Relaxed structures from a DFT study of the aqueous equilibrium [In(C2H8N2)(H2O)4]³⁺ ⇌ [In(C2H8N2)(OH)(H2O)3]²⁺ + H⁺; ligand, in any protonation state: ethylenediamine

They can include metastable forms and fragments. Learned potentials proposed many of the starting structures.

A dissolved species (2 C, 16 H, 1 In, 2 N and 4 O atoms, charge +3, singlet), relaxed in B3LYP-D4 in a continuum of water:
25
pbc="F F F"
In -0.308 -0.595 -0.108
N 1.616 0.535 -0.304
C 1.485 1.8 0.464
C 0.095 2.397 0.265
N -0.947 1.41 0.648
H 2.408 -0.018 0.036
H 1.8 0.73 -1.294
H 1.649 1.565 1.526
H 2.248 2.524 0.147
H -0.004 3.313 0.864
H -0.061 2.654 -0.792
H -1.056 1.376 1.667
H -1.859 1.676 0.266
O -2.302 -1.537 0.143
O 0.193 -1.4 1.923
O 0.366 -2.553 -0.913
O -1.008 -0.12 -2.184
H -2.794 -1.26 0.937
H 0.628 -2.54 -1.851
H -0.179 -2.278 2.118
H -1.624 -0.766 -2.572
H -2.294 -2.51 0.156
H 1.142 -1.458 2.13
H 1.11 -2.955 -0.43
H -0.303 0.009 -2.843

A dissolved species (2 C, 18 H, 1 In, 2 N and 5 O atoms, charge +3, singlet), relaxed in B3LYP-D4 in a continuum of water:
28
pbc="F F F"
In -0.082 0.847 -0.731
N -0.836 -2.626 0.456
C 0.415 -2.489 1.256
C 0.65 -1.095 1.817
N 1.209 -0.12 0.84
H -1.663 -2.38 1.016
H -0.829 -2.003 -0.418
H 0.342 -3.192 2.096
H 1.251 -2.806 0.617
H -0.278 -0.679 2.237
H 1.369 -1.201 2.642
H 2.012 -0.543 0.36
H 1.603 0.665 1.369
O 1.622 1.255 -2.141
O -1.336 2.085 -2.135
O -0.634 -0.94 -1.623
O -1.885 1.017 0.614
O 0.439 2.842 0.188
H -0.96 -3.598 0.15
H 2.078 0.458 -2.462
H 2.317 1.841 -1.793
H -0.837 2.646 -2.754
H -1.985 2.669 -1.707
H -1.433 -0.837 -2.164
H -1.716 1.407 1.489
H -2.324 0.165 0.784
H 1.389 3.008 0.315
H 0.103 3.603 -0.316

A dissolved species (2 C, 16 H, 1 In, 2 N and 4 O atoms, charge +3, singlet), relaxed in B3LYP-D4 in a continuum of water:
25
pbc="F F F"
In 0.142 -0.226 0.624
N -1.046 -0.615 -1.235
C -0.955 0.592 -2.096
C 0.463 1.154 -2.07
N 0.875 1.443 -0.673
H -2.021 -0.834 -1.013
H -0.665 -1.435 -1.719
H -1.666 1.335 -1.705
H -1.239 0.349 -3.129
H 1.171 0.419 -2.481
H 0.513 2.064 -2.683
H 0.473 2.33 -0.352
H 1.892 1.543 -0.606
O -1.482 0.999 1.57
O -0.586 -1.92 1.866
O 1.416 0.323 2.354
O 1.841 -1.557 0.033
H 1.116 -0.03 3.211
H 1.595 -2.35 -0.477
H -2.383 0.818 1.249
H -0.317 -2.801 1.552
H -1.527 0.948 2.541
H 2.392 -1.872 0.77
H 1.548 1.279 2.488
H -1.552 -1.957 1.981

A dissolved species (2 C, 18 H, 1 In, 2 N and 5 O atoms, charge +3, singlet), relaxed in B3LYP-D4 in a continuum of water:
28
pbc="F F F"
In -0.692 -0.136 -0.861
N 2.645 -0.369 0.968
C 1.821 0.437 1.914
C 0.475 -0.206 2.232
N -0.634 0.25 1.35
H 2.938 -1.254 1.401
H 3.501 0.136 0.71
H 1.689 1.436 1.474
H 2.402 0.548 2.838
H 0.21 0.051 3.267
H 0.54 -1.302 2.17
H -0.75 1.264 1.466
H -1.506 -0.157 1.704
O -1.802 -2.084 -0.66
O -1.28 -0.291 -3.04
O 1.155 -1.033 -1.134
O -2.767 0.747 -0.744
O -0.002 1.935 -1.435
H 1.515 -0.822 -2.01
H -1.264 -2.819 -0.319
H -2.817 1.643 -0.367
H -0.588 2.661 -1.16
H -1.228 -1.193 -3.4
H -0.739 0.261 -3.631
H -2.596 -2.052 -0.098
H 0.881 2.164 -1.096
H 2.11 -0.613 0.066
H -3.218 0.797 -1.604

A dissolved species (2 C, 18 H, 1 In, 2 N and 5 O atoms, charge +3, singlet), relaxed in B3LYP-D4 in a continuum of water:
28
pbc="F F F"
In -0.246 0.979 -0.453
N 0.653 0.077 1.402
C 0.471 -1.355 1.769
C 1.297 -2.329 0.943
N 0.716 -2.64 -0.395
H 1.657 0.294 1.381
H 0.28 0.647 2.17
H 0.784 -1.481 2.816
H -0.599 -1.599 1.71
H 1.369 -3.275 1.494
H 2.316 -1.949 0.781
H -0.23 -3.032 -0.307
H 1.288 -3.343 -0.878
O -1.208 2.517 0.877
O 0.616 -0.355 -1.787
O 1.362 2.536 -0.652
O -1.291 2.206 -2.042
O -2.173 -0.169 -0.21
H -1.696 2.164 1.642
H -0.699 2.524 -2.745
H -2.97 0.377 -0.103
H 0.661 -1.772 -1.026
H 2.244 2.181 -0.856
H -2.364 -0.782 -0.942
H 1.479 3.126 0.113
H 0.12 -0.386 -2.62
H -1.828 3.108 0.415
H -2.009 1.731 -2.496

A dissolved species (2 C, 20 H, 1 In, 2 N and 6 O atoms, charge +3, singlet), relaxed in B3LYP-D4 in a continuum of water:
31
pbc="F F F"
In -0.312 -0.311 -0.911
N 0.684 -0.682 2.657
C 0.405 0.773 2.806
C 0.687 1.591 1.557
N -0.338 1.446 0.486
H 1.668 -0.846 2.412
H 0.508 -1.172 3.542
H -0.646 0.877 3.115
H 1.039 1.151 3.619
H 1.672 1.342 1.137
H 0.714 2.646 1.868
H -1.276 1.509 0.901
H -0.267 2.261 -0.132
O 1.453 0.769 -1.974
O -0.829 -1.611 0.681
O -0.241 -1.657 -2.677
O -1.1 1.225 -2.557
O -2.635 -0.621 -1.133
O 1.784 -1.303 -0.339
H 0.071 -1.139 1.891
H 1.114 1.547 -2.448
H -0.987 -2.281 -2.725
H 2.438 -1.403 -1.05
H -3.203 0.156 -1.259
H -1.806 1.818 -2.246
H 1.683 -2.186 0.051
H -1.472 0.771 -3.331
H 0.566 -2.2 -2.718
H -0.621 -2.533 0.467
H 2.161 1.094 -1.392
H -2.916 -1.032 -0.298

A dissolved species (2 C, 18 H, 1 In, 2 N and 5 O atoms, charge +3, singlet), relaxed in B3LYP-D4 in a continuum of water:
28
pbc="F F F"
In 0.146 -0.994 0.472
N 1.243 0.921 0.04
C 0.765 1.907 -0.968
C -0.415 2.752 -0.514
N -1.731 2.057 -0.596
H 1.377 1.396 0.94
H 2.183 0.619 -0.238
H 0.531 1.373 -1.9
H 1.59 2.603 -1.182
H -0.284 3.089 0.524
H -0.474 3.639 -1.157
H -2.49 2.695 -0.33
H -1.926 1.742 -1.555
O -0.574 -3.1 0.872
O -0.459 -1.287 -1.681
O 2.015 -2.101 -0.11
O 0.998 -1.172 2.546
O -1.625 -0.072 1.031
H -0.902 -3.233 1.778
H -1.295 -3.388 0.285
H -1.42 -1.319 -1.828
H -0.093 -2.078 -2.113
H 1.909 -3.067 -0.155
H 2.415 -1.836 -0.957
H 0.701 -0.485 3.167
H 1.97 -1.177 2.597
H -2.374 -0.686 0.981
H -1.781 1.201 0.051

A dissolved species (2 C, 18 H, 1 In, 2 N and 5 O atoms, charge +3, singlet), relaxed in B3LYP-D4 in a continuum of water:
28
pbc="F F F"
In 0.387 0.902 -1.353
N -0.135 -1.798 3.16
C -0.07 -2.43 1.806
C -0.374 -1.458 0.678
N 0.673 -0.438 0.438
H 0.582 -1.069 3.294
H -1.052 -1.363 3.335
H -0.815 -3.236 1.799
H 0.931 -2.871 1.701
H -1.327 -0.939 0.857
H -0.487 -2.051 -0.239
H 1.585 -0.892 0.315
H 0.772 0.187 1.245
O -1.368 -0.205 -2.251
O 1.69 2.531 -0.47
O -1.194 1.901 -0.07
O 1.769 0.189 -2.695
O -0.166 2.513 -2.84
H 0.015 -2.499 3.899
H -2.092 -0.408 -1.634
H -1.125 -1.053 -2.662
H 1.515 2.747 0.462
H 2.644 2.351 -0.529
H -1.599 2.685 -0.48
H -1.934 1.323 0.185
H 2.261 -0.545 -2.296
H 0.011 3.42 -2.535
H -1.098 2.505 -3.119

A dissolved species (2 C, 18 H, 1 In, 2 N and 5 O atoms, charge +3, singlet), relaxed in B3LYP-D4 in a continuum of water:
28
pbc="F F F"
In -0.695 -0.14 -0.861
N 2.639 -0.386 0.968
C 1.82 0.426 1.913
C 0.47 -0.21 2.232
N -0.637 0.251 1.349
H 2.925 -1.273 1.4
H 3.499 0.112 0.711
H 1.693 1.425 1.472
H 2.401 0.534 2.837
H 0.206 0.051 3.267
H 0.53 -1.306 2.173
H -0.747 1.265 1.463
H -1.511 -0.151 1.705
O -1.796 -2.093 -0.65
O -1.286 -0.308 -3.038
O 1.15 -1.038 -1.141
O -2.767 0.748 -0.745
O -0.006 1.938 -1.422
H 1.511 -0.818 -2.014
H -1.253 -2.82 -0.299
H -2.804 1.667 -0.428
H -0.575 2.664 -1.112
H -1.007 -1.142 -3.454
H -0.919 0.401 -3.594
H -2.593 -2.062 -0.093
H 0.89 2.15 -1.11
H 2.104 -0.626 0.065
H -3.241 0.742 -1.595

A dissolved species with 12 outer waters (2 C, 40 H, 1 In, 2 N and 16 O atoms, charge +3, singlet), relaxed in B3LYP-D4 in a continuum of water:
61
pbc="F F F"
In -0.278 0.235 -0.908
N -1.474 0.397 -2.828
C -1.164 1.698 -3.464
C 0.317 2.034 -3.3
N 0.688 2.019 -1.869
H -2.474 0.329 -2.611
H -1.239 -0.384 -3.447
H -1.778 2.465 -2.971
H -1.426 1.684 -4.532
H 0.935 1.286 -3.819
H 0.522 3.018 -3.748
H 0.369 2.875 -1.401
H 1.707 1.972 -1.735
O -1.823 1.447 0.181
O -1.297 -1.663 -0.406
O 0.938 0.265 0.915
O 1.255 -1.074 -1.896
H 0.514 -0.145 1.727
H 0.767 -1.812 -2.346
H -2.686 1.396 -0.319
H -0.773 -2.251 0.209
H -2.032 1.072 1.084
H 1.828 -1.496 -1.199
H 1.263 1.181 1.157
H -2.219 -1.572 -0.034
O -4.031 0.836 -1.194
H -4.854 1.344 -1.144
H -4.165 0.047 -0.621
O 0.257 -3.127 1.192
H 1.167 -2.9 0.877
H 0.199 -4.094 1.216
O 1.806 2.734 1.295
H 1.011 3.266 1.028
H 2.062 3.04 2.178
O 2.54 -1.959 0.269
H 2.333 -1.104 0.696
H 3.508 -2.124 0.381
O -0.179 -1.039 2.926
H 0.308 -1.067 3.786
H -0.079 -1.923 2.506
O -0.534 -2.847 -2.887
H -1.038 -2.656 -2.07
H -0.366 -3.801 -2.868
O 1.152 -1.007 5.31
H 0.733 -1.547 5.998
H 2.06 -1.345 5.254
O -3.741 -1.246 0.585
H -3.463 -0.769 1.404
H -4.299 -1.986 0.868
O 5.202 -2.528 0.497
H 5.541 -2.528 1.407
H 5.775 -1.902 0.025
O -0.463 3.875 0.355
H -1.084 3.113 0.37
H -0.913 4.598 0.817
O -2.484 0.249 2.473
H -1.674 -0.243 2.77
H -2.82 0.733 3.242
O 3.496 1.847 -0.776
H 3.586 0.896 -0.608
H 3.011 2.188 0.005

A dissolved species with 12 outer waters (2 C, 42 H, 1 In, 2 N and 17 O atoms, charge +3, singlet), relaxed in B3LYP-D4 in a continuum of water:
64
pbc="F F F"
In -0.971 -0.682 0.514
N 0.824 -1.008 3.853
C -0.344 -0.145 4.197
C -1.679 -0.761 3.787
N -2.143 -0.348 2.439
H 0.847 -1.842 4.453
H 1.706 -0.506 4.006
H -0.194 0.829 3.713
H -0.325 0.007 5.283
H -2.436 -0.454 4.524
H -1.624 -1.859 3.815
H -2.362 0.656 2.45
H -3.041 -0.808 2.259
O -2.209 -2.507 0.015
O -0.095 -0.879 -1.507
O 0.469 -1.946 1.405
O -2.659 0.471 -0.367
O 0.244 1.126 0.941
H 1.149 -2.18 0.745
H -1.987 -3.212 0.678
H -2.883 1.284 0.173
H -0.129 2.017 0.701
H 0.673 -1.509 -1.429
H 0.304 -0.034 -1.87
H -3.177 -2.308 0.088
H 1.165 1.104 0.573
H 0.798 -1.356 2.834
H -2.602 0.756 -1.33
O -2.543 1.277 -2.87
H -1.966 2.077 -2.81
H -3.407 1.601 -3.168
O 4.214 -0.866 -0.997
H 4.976 -1.155 -0.472
H 4.56 -0.69 -1.907
O -1.086 -4.058 1.93
H -0.385 -3.359 1.796
H -0.689 -4.89 1.633
O 4.984 -0.354 -3.581
H 5.29 -1.15 -4.044
H 5.712 0.282 -3.673
O -0.71 3.249 -2.408
H 0.053 2.611 -2.486
H -0.523 3.979 -3.018
O 2.709 1.234 -0.165
H 3.273 1.965 0.128
H 3.316 0.484 -0.39
O -4.692 -1.433 0.001
H -4.156 -0.619 -0.121
H -5.141 -1.316 0.852
O -3.056 2.514 1.271
H -2.29 3.061 0.974
H -3.842 3.069 1.155
O -0.755 3.539 0.277
H -0.256 4.312 0.582
H -0.739 3.566 -0.715
O 1.123 1.318 -2.403
H 1.768 1.41 -1.662
H 1.656 1.103 -3.211
O 2.012 -2.461 -0.967
H 2.175 -3.312 -1.4
H 2.861 -1.956 -1.016
O 2.605 0.716 -4.601
H 2.183 0.044 -5.158
H 3.446 0.303 -4.297

A dissolved species (2 C, 15 H, 1 In, 2 N and 4 O atoms, charge +2, singlet), relaxed in B3LYP-D4 in a continuum of water:
24
pbc="F F F"
In 0.43 -0.664 0.379
N -0.386 0.544 -1.342
C -0.678 1.919 -0.868
C -1.31 1.873 0.52
N -0.427 1.14 1.458
H 0.279 0.562 -2.12
H -1.237 0.099 -1.7
H 0.272 2.47 -0.834
H -1.352 2.434 -1.566
H -1.497 2.897 0.875
H -2.273 1.342 0.48
H -0.942 0.854 2.295
H 0.338 1.741 1.778
O 1.184 -1.721 1.97
O 1.093 -2.191 -1.201
O 2.412 0.446 0.001
O -1.619 -1.718 0.497
H 1.554 -2.562 1.663
H 1.519 -2.973 -0.81
H 0.373 -2.538 -1.756
H 2.755 0.393 -0.907
H 3.136 0.135 0.571
H -2.041 -1.918 -0.356
H -1.583 -2.564 0.975

A dissolved species (2 C, 17 H, 1 In, 2 N and 5 O atoms, charge +2, singlet), relaxed in B3LYP-D4 in a continuum of water:
27
pbc="F F F"
In 0.491 0.825 -0.861
N -1.896 -1.404 1.054
C -0.692 -1.949 1.741
C 0.389 -0.913 2.003
N 1.21 -0.575 0.812
H -1.663 -0.99 0.082
H -2.336 -0.662 1.614
H -0.307 -2.775 1.125
H -1.021 -2.365 2.702
H 1.047 -1.331 2.78
H -0.049 0.013 2.404
H 2.062 -0.108 1.138
H 1.538 -1.44 0.369
O 1.706 -0.467 -2.35
O 2.016 2.214 -0.757
O -0.275 2.209 -2.575
O -1.167 -0.37 -1.279
O -0.809 2.104 0.572
H -1.88 0.152 -1.678
H 2.587 2.024 0.003
H -0.285 2.693 1.142
H -0.664 1.742 -3.332
H 2.393 0.027 -2.83
H -2.602 -2.138 0.925
H -1.371 1.592 1.178
H 0.413 2.784 -2.948
H 1.163 -0.893 -3.034

A dissolved species (2 C, 13 H, 1 In, 2 N and 3 O atoms, charge +2, singlet), relaxed in B3LYP-D4 in a continuum of water:
21
pbc="F F F"
In 0.991 0.323 -0.079
N -0.411 -1.397 0.096
C -1.461 -1.07 1.094
C -1.902 0.382 0.937
N -0.728 1.281 1.038
H 0.093 -2.249 0.357
H -0.828 -1.576 -0.825
H -2.325 -1.739 0.974
H -1.031 -1.231 2.094
H -2.358 0.535 -0.052
H -2.649 0.626 1.705
H -0.945 2.211 0.669
H -0.454 1.413 2.017
O 2.595 0.92 1.014
O 2.265 -0.825 -1.585
O 0.561 1.571 -1.86
H 1.765 -1.301 -2.272
H 3.414 0.619 0.589
H 0.939 1.249 -2.697
H 2.849 -1.489 -1.177
H -0.38 1.748 -2.036

A dissolved species (2 C, 15 H, 1 In, 2 N and 4 O atoms, charge +2, singlet), relaxed in B3LYP-D4 in a continuum of water:
24
pbc="F F F"
In -0.128 0.061 -0.872
N 1.108 -0.105 1.007
C 0.24 -0.569 2.116
C -1.115 0.129 2.048
N -1.738 -0.098 0.724
H 1.892 -0.749 0.866
H 1.519 0.807 1.23
H 0.112 -1.656 2.01
H 0.713 -0.37 3.088
H -1.762 -0.242 2.857
H -0.989 1.214 2.179
H -2.487 0.578 0.552
H -2.169 -1.026 0.682
O -1.275 0.206 -2.57
O -0.17 2.344 -0.612
O 0.122 -2.225 -0.991
O 1.859 0.215 -2.014
H -0.852 -0.275 -3.297
H -0.225 2.827 -1.454
H 0.576 2.741 -0.13
H 1.005 -2.513 -1.277
H -0.5 -2.642 -1.611
H 2.521 0.801 -1.608
H 1.743 0.546 -2.922

A dissolved species (2 C, 15 H, 1 In, 2 N and 4 O atoms, charge +2, singlet), relaxed in B3LYP-D4 in a continuum of water:
24
pbc="F F F"
In 0.344 0.557 -0.571
N 0.147 0.198 1.664
C 0.437 -1.233 1.929
C -0.209 -2.11 0.86
N 0.263 -1.708 -0.486
H 0.786 0.802 2.187
H -0.8 0.438 1.973
H 1.529 -1.361 1.912
H 0.07 -1.529 2.922
H -1.303 -1.991 0.883
H 0.025 -3.166 1.058
H -0.346 -2.09 -1.215
H 1.2 -2.082 -0.665
O -1.945 0.38 -0.804
O 0.137 0.628 -2.827
O 2.335 1.031 -0.861
O -0.236 2.758 -0.468
H -2.394 -0.082 -0.075
H 0.505 3.327 -0.196
H 0.77 1.227 -3.259
H 2.813 0.941 -0.022
H -0.966 2.965 0.141
H -2.421 1.221 -0.915
H -0.74 0.879 -3.164

A dissolved species (2 C, 17 H, 1 In, 2 N and 5 O atoms, charge +2, singlet), relaxed in B3LYP-D4 in a continuum of water:
27
pbc="F F F"
In -0.632 -0.148 -0.399
N 0.701 1.049 0.941
C 2.024 0.394 1.062
C 1.842 -1.11 1.243
N 1.043 -1.662 0.129
H 0.257 1.134 1.861
H 0.794 2 0.574
H 2.584 0.808 1.913
H 2.588 0.604 0.142
H 2.828 -1.594 1.305
H 1.303 -1.311 2.18
H 1.629 -1.805 -0.697
H 0.658 -2.575 0.378
O -0.988 1.984 -1.471
O -1.974 -1.081 -1.636
O -1.525 -1.501 1.374
O 0.97 -0.013 -2.225
O -2.365 1.034 0.812
H 1.699 0.611 -2.069
H -1.925 2.234 -1.517
H -1.705 -2.421 1.121
H -2.24 1.994 0.89
H -1.91 -0.696 -2.523
H -2.371 -1.152 1.699
H -3.231 0.927 0.385
H 0.604 0.232 -3.09
H -0.658 2.067 -2.38

A dissolved species (2 C, 15 H, 1 In, 2 N and 4 O atoms, charge +2, singlet), relaxed in B3LYP-D4 in a continuum of water:
24
pbc="F F F"
In 0.393 -0.121 1.568
N -1.275 0.446 0.187
C -1.399 -0.125 -1.183
C -0.325 0.336 -2.159
N 0.931 -0.466 -2.107
H -1.276 1.471 0.124
H -2.13 0.213 0.704
H -2.37 0.189 -1.593
H -1.413 -1.222 -1.105
H -0.719 0.247 -3.179
H -0.055 1.388 -1.988
H 1.596 -0.136 -2.816
H 1.422 -0.414 -1.155
O -0.067 -2.344 1.204
O 0.896 2.104 1.936
O -0.002 -0.443 3.538
O 2.037 -0.372 0.352
H 2.654 0.37 0.452
H 0.244 2.585 2.475
H -0.883 -2.662 1.627
H 0.126 0.382 4.032
H -0.14 -2.602 0.27
H 0.746 -1.457 -2.31
H 1.009 2.633 1.128

A dissolved species (2 C, 15 H, 1 In, 2 N and 4 O atoms, charge +2, singlet), relaxed in B3LYP-D4 in a continuum of water:
24
pbc="F F F"
In 0.41 0.509 0.38
N -0.212 0.078 -1.757
C -0.671 -1.33 -1.835
C 0.226 -2.227 -0.988
N 0.255 -1.748 0.416
H 0.589 0.229 -2.377
H -0.948 0.718 -2.07
H -0.67 -1.683 -2.876
H -1.705 -1.367 -1.46
H -0.135 -3.264 -1.039
H 1.257 -2.201 -1.372
H -0.591 -2.041 0.914
H 1.045 -2.156 0.921
O 0.438 0.725 2.643
O -0.005 2.743 0.162
O -1.856 0.556 0.8
O 2.467 0.674 0.259
H -2.152 -0.021 1.525
H 2.732 1.6 0.369
H 1.269 1.095 2.987
H 0.47 3.144 -0.587
H -2.197 1.441 1.014
H -0.275 1.265 3.027
H 0.256 3.262 0.943

A dissolved species with 12 outer waters (2 C, 39 H, 1 In, 2 N and 16 O atoms, charge +2, singlet), relaxed in B3LYP-D4 in a continuum of water:
60
pbc="F F F"
In -0.175 0.588 0.531
N -0.89 1.675 -1.34
C -1.077 3.106 -1.01
C -1.723 3.254 0.365
N -0.909 2.566 1.394
H -0.22 1.562 -2.104
H -1.77 1.262 -1.662
H -0.088 3.586 -1.015
H -1.703 3.603 -1.765
H -1.841 4.321 0.604
H -2.721 2.791 0.363
H -1.453 2.413 2.246
H -0.105 3.142 1.66
O 0.451 -0.285 2.337
O 0.403 -1.291 -0.565
O 1.783 1.569 0.035
O -2.287 -0.188 0.69
H 0.505 -1.245 2.194
H 0.165 -2.067 0.02
H -0.071 -1.412 -1.438
H 2.01 1.458 -0.929
H 2.579 1.181 0.502
H -2.684 -0.41 -0.195
H -2.395 -0.986 1.275
O 0.567 0.338 -4.3
H 0.085 1.155 -4.497
H 1.286 0.602 -3.67
O -2.422 -2.227 2.428
H -3.268 -2.689 2.636
H -2.186 -1.67 3.21
O -4.788 -3.516 3
H -4.708 -4.483 3.001
H -5.487 -3.331 2.353
O 4.517 2.47 -3.552
H 5.035 2.011 -4.232
H 5.176 2.762 -2.902
O -1.485 -0.341 4.173
H -0.717 -0.258 3.536
H -1.09 -0.589 5.022
O -0.144 -3.126 1.266
H -0.106 -4.082 1.115
H -1.019 -2.943 1.693
O 2.506 0.938 -2.484
H 3.263 1.456 -2.851
H 2.882 0.094 -2.147
O 3.95 0.381 1.045
H 3.647 0.133 1.953
H 3.799 -0.399 0.471
O 3.136 -1.345 -1.023
H 2.171 -1.441 -0.848
H 3.437 -2.209 -1.34
O -3.166 -0.549 -1.817
H -2.406 -0.957 -2.299
H -3.937 -1.099 -2.019
O -0.841 -1.467 -2.912
H -0.793 -2.316 -3.376
H -0.358 -0.807 -3.485
O 2.813 0.075 3.51
H 2.963 -0.721 4.042
H 1.904 -0.045 3.106

A dissolved species with 12 outer waters (2 C, 41 H, 1 In, 2 N and 17 O atoms, charge +2, singlet), relaxed in B3LYP-D4 in a continuum of water:
63
pbc="F F F"
In -0.094 0.037 0.316
N -1.103 1.416 1.898
C -2.35 0.755 2.327
C -3.067 0.154 1.122
N -2.173 -0.778 0.396
H -1.305 2.345 1.525
H -0.466 1.547 2.69
H -2.089 -0.038 3.042
H -3.023 1.462 2.835
H -3.978 -0.367 1.451
H -3.36 0.948 0.421
H -2.524 -0.944 -0.556
H -2.136 -1.685 0.869
O 1.925 0.595 0.216
O -0.077 -0.463 -2.012
O 0.382 -0.871 2.438
O 0.516 -2.346 0.097
O -0.534 2.035 -0.932
H 2.116 0.849 -0.7
H 0.415 0.234 -2.511
H 0.322 -1.326 -2.286
H 1.29 -0.763 2.817
H 0.111 -1.806 2.567
H 0.531 -2.706 -0.819
H 1.469 -2.321 0.356
H -0.37 2.87 -0.42
H -1.459 2.099 -1.295
O -3.024 2.079 -1.964
H -3.065 2.601 -2.78
H -3.049 1.131 -2.257
O -3.8 -1.737 -4.817
H -3.307 -1.51 -5.622
H -3.783 -2.707 -4.79
O 2.199 2.864 1.549
H 2.158 1.998 1.038
H 3.11 3.185 1.473
O -0.687 -3.436 2.296
H -0.307 -3.288 1.4
H -0.22 -4.209 2.648
O 0.05 4.204 0.566
H 0.303 4.985 0.051
H 0.897 3.842 0.932
O -2.798 -0.557 -2.516
H -3.11 -0.989 -3.344
H -1.816 -0.577 -2.536
O 2.701 -0.27 3.7
H 2.293 0.605 3.912
H 3.45 -0.062 3.12
O 0.995 -2.881 -2.538
H 0.733 -3.509 -3.227
H 1.988 -2.886 -2.488
O 3.158 -1.739 0.469
H 2.808 -0.8 0.436
H 3.711 -1.805 1.261
O 3.646 -2.634 -2.083
H 3.585 -2.34 -1.142
H 4.173 -3.447 -2.063
O 1.274 2.053 3.965
H 1.405 2.708 4.667
H 1.637 2.467 3.141
O 1.094 1.758 -3.105
H 0.595 2.096 -2.323
H 2.03 1.873 -2.881
